Relaxed surfaces of Pd4InSi (Pnma)

Miller indices refer to the conventional cell with roughly a = 6.8 Å, b = 3.4 Å, c = 15.8 Å. A slab's termination, or an adsorbate's site, needn't be the most stable one. Unless it was free, the lattice is the bulk crystal's, which may come from another functional.

A (001) slab (4 In, 16 Pd and 4 Si atoms), relaxed in PBEsol:
24
Lattice="3.3867 0 0 0 6.8468 0 0 0 28.7439" pbc="T T F"
Pd 2.54 2.999 7.273
In 0.847 5.152 7.301
Pd 0.847 0.875 8.085
Pd 0.847 3.456 9.363
Si 2.54 1.718 9.52
Pd 2.54 5.952 9.658
Pd 0.847 0.916 11.144
Si 0.847 5.127 11.26
Pd 2.54 3.395 11.428
Pd 2.54 5.975 12.72
In 2.54 1.679 13.423
Pd 0.847 3.837 13.623
Pd 0.847 0.413 15.121
In 2.54 5.102 15.321
Pd 2.54 2.552 16.024
Pd 2.54 6.818 17.316
Si 0.847 1.704 17.484
Pd 0.847 4.339 17.6
Pd 2.54 2.529 19.086
Si 2.54 5.141 19.224
Pd 0.847 0.033 19.381
Pd 0.847 4.298 20.659
In 0.847 1.729 21.443
Pd 2.54 6.423 21.471

A (114) slab (20 In, 80 Pd and 20 Si atoms), relaxed in PBEsol:
120
Lattice="7.6386 0 0 -1.6324 19.992 0 0 0 25.3938" pbc="T T F"
In 2.397 9.056 7.204
In 5.482 6.591 7.352
Si 4.03 13.763 7.469
Pd -0.278 8.56 7.648
Pd 3.961 11.412 7.559
Si 3.954 1.946 7.74
Pd 5.44 3.85 7.736
Pd 0.951 11.17 7.798
Pd 1.556 1.129 7.875
Pd 1.742 13.801 7.863
Pd 2.868 6.529 7.999
In -0.174 15.691 7.958
Pd 4.832 15.854 7.97
Pd -0.194 18.358 8.035
Pd 2.277 19.583 8.032
Pd 6.236 13.181 8.075
Pd 2.491 3.76 8.161
Pd 0.175 5.535 8.175
Si 6.281 10.757 8.152
Pd 2.285 16.794 8.209
In 4.742 18.563 8.232
Si 0.159 3.182 8.276
Pd 6.265 1.321 8.531
Pd 4.716 8.927 8.611
Si 2.592 12.171 9.372
In 1.126 7.567 9.764
Si 2.69 0.381 9.862
In 4.194 5.092 9.856
Pd 3.738 14.192 9.883
Pd 6.125 7.034 10.094
Pd -0.45 9.706 10.141
Pd 4.169 2.34 10.151
Pd 2.558 9.966 10.241
Pd 4.963 11.577 10.239
Pd 0.337 12.324 10.161
Pd 6.109 16.928 10.176
Pd -1.314 19.709 10.208
Pd 6.591 3.967 10.292
Pd 1.144 15.086 10.321
Pd 1.248 2.292 10.351
Pd 1.049 18.04 10.425
Pd 1.602 5.033 10.586
In 6.237 14.235 10.731
In 3.383 16.759 10.65
Pd 3.41 19.712 10.799
Si 6.562 1.689 10.953
Si 4.943 9.227 10.977
Pd 3.421 7.37 11.118
Pd 2.578 12.509 11.824
Si 0.99 10.763 11.914
Si -0.501 18.421 12.156
Pd 2.626 0.401 12.28
In -0.357 5.735 12.279
In 2.683 3.281 12.439
Pd 4.621 5.185 12.531
Pd 1.023 8.358 12.469
Pd 6.395 10.368 12.63
Pd 4.471 15.045 12.618
Pd -0.511 16.08 12.601
Pd 4.819 17.811 12.59
Pd 7.324 0.337 12.803
Pd 5.016 2.069 12.793
Pd 0.034 3.103 12.776
Pd 5.749 7.78 12.764
Pd 3.482 9.79 12.925
Pd -0.116 12.963 12.863
In 1.822 14.867 12.955
In 4.862 12.413 13.115
Pd 1.879 17.747 13.114
Si 3.374 19.719 13.238
Si 3.514 7.385 13.48
Pd 1.927 5.64 13.57
Pd 1.083 10.779 14.276
Si -0.438 8.922 14.417
Si 5.581 16.459 14.441
Pd -0.538 18.428 14.595
In 1.122 1.39 14.743
In 5.907 3.913 14.663
Pd 2.903 13.115 14.808
Pd 3.455 0.108 14.969
Pd 3.256 15.856 15.043
Pd 3.361 3.063 15.073
Pd 5.552 14.182 15.101
Pd 6.034 1.22 15.218
Pd 4.168 5.825 15.232
Pd -0.458 6.571 15.155
Pd 1.946 8.182 15.153
Pd 0.335 15.808 15.243
Pd 4.186 18.431 15.186
Pd 4.955 8.443 15.253
Pd 6.018 11.115 15.3
Pd 0.767 3.956 15.51
In 0.311 13.056 15.538
Si 1.815 17.767 15.532
In 3.379 10.581 15.63
Si 1.912 5.977 16.022
Pd -0.212 9.222 16.783
Pd 5.879 16.827 16.863
Si 4.346 14.967 17.118
Pd 2.219 1.355 17.185
Si 5.862 7.391 17.242
Pd 4.33 12.613 17.219
Pd 2.014 14.389 17.232
In 5.769 19.577 17.162
Pd 5.907 4.968 17.319
Pd 7.312 2.294 17.424
In 4.679 2.457 17.436
Pd 1.637 11.62 17.395
Pd 0.595 18.557 17.361
Pd 3.067 19.782 17.359
Pd 2.762 4.347 17.53
Pd 2.949 17.019 17.519
Pd 3.553 6.978 17.596
Pd 4.783 9.588 17.745
Pd -0.935 14.298 17.657
Si 0.551 16.202 17.653
Pd 0.544 6.736 17.834
Si 0.474 4.386 17.925
In 6.661 11.558 18.042
In 2.108 9.092 18.19

A (100) slab (8 In, 32 Pd and 8 Si atoms), relaxed in PBEsol:
48
Lattice="3.3867 0 0 0 15.882 0 0 0 28.088" pbc="T T F"
Pd 2.54 7.139 7.425
Pd 0.847 4.92 7.786
Pd 0.847 13.561 8.173
Pd 0.847 0.679 8.367
In 2.54 2.98 8.556
In 0.847 10.859 8.821
Si 0.847 7.146 9.038
Si 2.54 14.965 8.986
Pd 2.54 5.633 9.816
Pd 2.54 8.782 9.752
Pd 2.54 12.575 10.189
Pd 2.54 1.122 10.619
Pd 0.847 14.866 10.727
Pd 0.847 3.313 10.817
Pd 0.847 10.31 11.484
Pd 0.847 7.245 11.566
Si 0.847 0.898 12.33
In 2.54 4.904 12.299
Si 2.54 8.859 12.359
In 0.847 12.862 12.377
Pd 2.54 2.359 13.145
Pd 2.54 15.161 13.146
Pd 2.54 11.174 13.64
Pd 2.54 6.902 14.013
Pd 0.847 8.98 14.075
Pd 0.847 4.708 14.448
Pd 0.847 0.721 14.942
Pd 0.847 13.523 14.943
In 2.54 3.02 15.711
Si 0.847 7.023 15.73
In 0.847 10.978 15.789
Si 2.54 14.984 15.758
Pd 2.54 8.636 16.522
Pd 2.54 5.572 16.605
Pd 2.54 12.569 17.271
Pd 2.54 1.016 17.361
Pd 0.847 14.76 17.469
Pd 0.847 3.307 17.899
Pd 0.847 7.1 18.336
Pd 0.847 10.249 18.272
Si 0.847 0.917 19.102
Si 2.54 8.736 19.05
In 2.54 5.023 19.267
In 0.847 12.902 19.532
Pd 2.54 15.203 19.721
Pd 2.54 2.321 19.915
Pd 2.54 10.962 20.302
Pd 0.847 8.743 20.663

A (210) slab (20 In, 80 Pd and 20 Si atoms), relaxed in PBEsol:
120
Lattice="9.6311 0 0 0 15.882 0 0 0 25.2342" pbc="T T F"
Pd 4.165 0.958 7.233
Pd 8.98 6.983 7.233
In 6.355 11.014 7.203
In 1.54 12.809 7.203
Si 1.802 0.986 7.424
Si 6.618 6.955 7.424
Pd 9.124 11.108 7.505
Pd 4.309 12.715 7.505
Pd 9.447 2.255 7.867
Pd 4.631 5.686 7.867
Pd 2.277 10.286 7.9
Pd 7.093 13.537 7.9
Pd 7.013 0.662 8.024
Pd 2.197 7.279 8.024
Pd 4.812 8.605 8.004
Pd 9.627 15.218 8.004
Si 0.431 8.899 8.125
Si 5.247 14.924 8.125
In 5.42 3.05 8.186
Pd 2.651 3.161 8.167
Pd 7.466 4.78 8.167
In 0.605 4.891 8.186
Pd 7.622 8.992 8.408
Pd 2.807 14.831 8.408
In 4.223 10.973 9.553
In 9.039 12.85 9.553
Si 8.912 0.874 9.668
Si 4.096 7.067 9.668
Pd 1.739 1.006 9.796
Pd 6.554 6.935 9.796
Pd 6.957 11.19 9.977
Pd 2.142 12.633 9.977
Pd 4.775 0.646 10.056
Pd 9.59 7.295 10.056
Pd 0.027 10.218 10.115
Pd 4.843 13.605 10.115
Pd 7.133 2.424 10.221
Pd 2.318 5.517 10.221
Pd 2.489 8.798 10.348
Pd 7.305 15.025 10.348
Pd 0.289 3.28 10.459
Pd 5.104 4.661 10.459
In 3.044 2.986 10.834
In 7.86 4.955 10.834
Si 7.82 8.872 10.848
Si 3.005 14.951 10.848
Pd 5.388 9.033 10.903
Pd 0.572 14.79 10.903
Si 6.634 0.821 11.931
Si 1.819 7.12 11.931
Pd 9.035 1.058 12.025
Pd 4.219 6.883 12.025
In 1.69 10.965 12.066
In 6.505 12.858 12.066
Pd 4.395 11.228 12.275
Pd 9.211 12.595 12.275
Pd 4.923 2.331 12.518
Pd 0.107 5.61 12.518
Pd 0.038 8.664 12.581
Pd 4.853 15.159 12.581
Pd 2.396 0.723 12.653
Pd 7.212 7.218 12.653
Pd 7.142 10.272 12.716
Pd 2.326 13.551 12.716
Pd 7.67 3.287 12.959
Pd 2.854 4.654 12.959
In 0.744 3.024 13.168
In 5.56 4.917 13.168
Pd 3.03 8.999 13.209
Pd 7.846 14.824 13.209
Si 5.431 8.762 13.303
Si 0.615 15.061 13.303
Pd 6.677 1.092 14.332
Pd 1.862 6.849 14.332
Si 4.245 0.931 14.386
Si 9.06 7.01 14.386
In 9.021 10.927 14.4
In 4.205 12.896 14.4
Pd 2.145 11.221 14.775
Pd 6.96 12.602 14.775
Pd 9.575 0.857 14.886
Pd 4.76 7.084 14.886
Pd 4.932 10.365 15.013
Pd 0.116 13.458 15.013
Pd 2.406 2.277 15.119
Pd 7.222 5.664 15.119
Pd 7.29 8.587 15.179
Pd 2.475 15.236 15.179
Pd 5.108 3.249 15.257
Pd 0.292 4.692 15.257
Pd 0.695 8.947 15.438
Pd 5.51 14.876 15.438
Si 3.153 8.815 15.566
Si 7.969 15.008 15.566
In 7.842 3.032 15.681
In 3.026 4.909 15.681
Pd 4.443 1.051 16.826
Pd 9.258 6.89 16.826
In 6.645 10.991 17.048
In 1.829 12.832 17.048
Si 2.002 0.958 17.109
Si 6.818 6.983 17.109
Pd 9.414 11.102 17.067
Pd 4.598 12.721 17.067
Pd 7.253 0.664 17.23
Pd 2.438 7.277 17.23
Pd 5.052 8.603 17.21
Pd 0.236 15.22 17.21
Pd 0.156 2.345 17.334
Pd 4.972 5.596 17.334
Pd 2.618 10.196 17.368
Pd 7.433 13.627 17.368
Pd 2.941 3.167 17.729
Pd 7.756 4.774 17.729
Si 0.631 8.927 17.81
Si 5.447 14.896 17.81
In 5.71 3.073 18.032
In 0.894 4.868 18.032
Pd 7.9 8.899 18.001
Pd 3.085 14.924 18.001

A (103) slab (12 In, 48 Pd and 12 Si atoms), relaxed in PBEsol with the first 29 atoms held:
72
Lattice="3.3867 0 0 0 25.9642 0 0 0 26.9522" pbc="T T F"
Pd 0.847 15.967 11.235
Pd 2.54 6.029 11.358
Pd 2.54 13.571 11.406
Pd 0.847 19.055 11.391
In 0.847 25.508 11.465
Si 2.54 3.537 11.842
Pd 2.54 8.854 11.91
Pd 0.847 1.979 12.481
Si 0.847 7.296 12.548
In 2.54 11.289 12.926
Pd 0.847 4.804 13.033
Pd 2.54 17.743 12.999
Pd 0.847 23.227 12.985
Pd 2.54 20.83 13.155
In 2.54 15.167 13.507
Pd 2.54 25.474 13.581
Si 0.847 19.213 13.925
Pd 0.847 13.127 14.073
Pd 2.54 6.958 14.307
Pd 0.847 9.292 14.272
Pd 2.54 3.122 14.506
Si 2.54 23.001 14.654
Pd 0.847 16.74 14.997
In 0.847 1.083 15.072
Pd 0.847 21.384 15.423
Pd 2.54 11.446 15.546
Pd 2.54 18.987 15.594
Pd 0.847 24.471 15.579
In 0.847 4.96 15.653
Pd 2.54 0.634 7.188
In 0.847 19.967 7.231
Pd 2.54 3.418 7.823
Si 2.54 24.125 7.849
Si 0.847 1.87 8.344
Pd 0.847 22.494 8.254
In 2.54 5.933 8.683
Pd 2.54 12.48 8.813
Pd 0.847 17.726 8.793
Pd 0.847 25.383 8.872
Pd 2.54 15.415 9.072
In 2.54 9.774 9.266
Pd 2.54 20.019 9.331
Si 0.847 13.856 9.72
Pd 0.847 7.737 9.879
Pd 0.847 3.879 10.098
Pd 2.54 1.536 10.152
Pd 2.54 23.656 10.341
Si 2.54 17.589 10.443
Pd 0.847 11.326 10.755
In 0.847 21.611 10.865
Pd 2.54 14.292 16.004
Si 2.54 8.997 16.068
Pd 0.847 7.415 16.617
Si 0.847 12.722 16.679
Pd 0.847 2.712 17.129
Pd 2.54 23.122 17.149
Pd 2.54 0.31 17.213
Pd 0.847 10.22 17.339
In 2.54 16.588 17.332
Pd 0.847 18.592 17.738
Pd 2.54 4.928 17.816
In 2.54 20.624 17.997
Si 0.847 24.647 18.069
Pd 0.847 14.618 18.187
Pd 2.54 12.336 18.273
Pd 2.54 8.448 18.576
Si 2.54 2.454 18.813
Pd 0.847 22.404 19.188
In 0.847 6.504 19.298
Pd 0.847 0.884 19.401
Pd 2.54 24.589 19.685
Pd 0.847 3.799 19.757

A (102) slab (12 In, 48 Pd and 12 Si atoms), relaxed in PBEsol with the first 30 atoms held:
72
Lattice="3.3867 0 0 0 20.9702 0 0 0 29.4728" pbc="T T F"
Pd 2.54 9.319 11.785
Pd 0.847 4.582 11.915
In 0.847 7.207 11.932
In 2.54 17.637 11.867
Pd 2.54 13.117 12.355
Pd 0.847 15.411 12.788
In 2.54 0.35 13.211
Pd 2.54 2.975 13.228
In 0.847 10.891 13.276
Pd 0.847 19.209 13.359
Pd 2.54 5.969 13.998
Pd 0.847 8.352 14.309
Si 0.847 4.231 14.429
Si 2.54 14.729 14.443
Pd 2.54 17.267 14.466
Pd 0.847 13.074 14.758
Pd 0.847 1.594 14.986
Pd 2.54 10.435 15.343
Pd 2.54 19.925 15.571
Si 2.54 7.797 15.9
Pd 0.847 15.732 15.862
Si 0.847 18.27 15.886
Pd 2.54 3.677 16.02
Pd 0.847 6.059 16.331
Pd 2.54 13.79 16.97
In 2.54 1.137 17.053
Pd 0.847 9.053 17.1
In 0.847 11.678 17.117
Pd 2.54 17.588 17.541
Pd 0.847 19.882 17.973
Pd 2.54 8.506 7.509
Pd 0.847 10.821 7.841
In 0.847 6.39 7.943
In 2.54 16.881 8.011
Pd 2.54 19.647 8.105
Pd 0.847 14.821 8.304
Pd 2.54 1.5 8.972
Pd 0.847 3.833 9.09
Pd 2.54 12.806 9.12
Si 2.54 10.208 9.346
Si 0.847 20.812 9.279
Pd 0.847 8.536 9.666
Pd 0.847 18.138 9.763
Pd 2.54 5.914 10.065
Pd 2.54 15.419 10.432
Si 0.847 13.767 10.63
Si 2.54 3.355 10.684
Pd 0.847 11.323 10.693
Pd 2.54 20.168 10.864
Pd 0.847 1.607 11.222
In 2.54 4.824 18.423
Pd 2.54 7.437 18.416
Pd 0.847 2.71 18.539
In 0.847 15.368 18.472
Pd 2.54 10.44 19.097
Pd 0.847 12.838 19.465
Pd 2.54 0.711 19.635
Si 0.847 8.692 19.622
Si 2.54 19.226 19.699
Pd 0.847 17.576 19.896
Pd 0.847 6.088 20.242
Pd 2.54 14.867 20.572
Pd 2.54 3.443 20.812
Si 0.847 1.773 20.868
Si 2.54 12.204 21.053
Pd 2.54 8.229 21.216
Pd 0.847 20.229 21.162
Pd 0.847 10.545 21.351
Pd 2.54 18.188 22.001
Pd 0.847 13.361 22.231
In 2.54 5.723 22.313
In 0.847 16.126 22.325
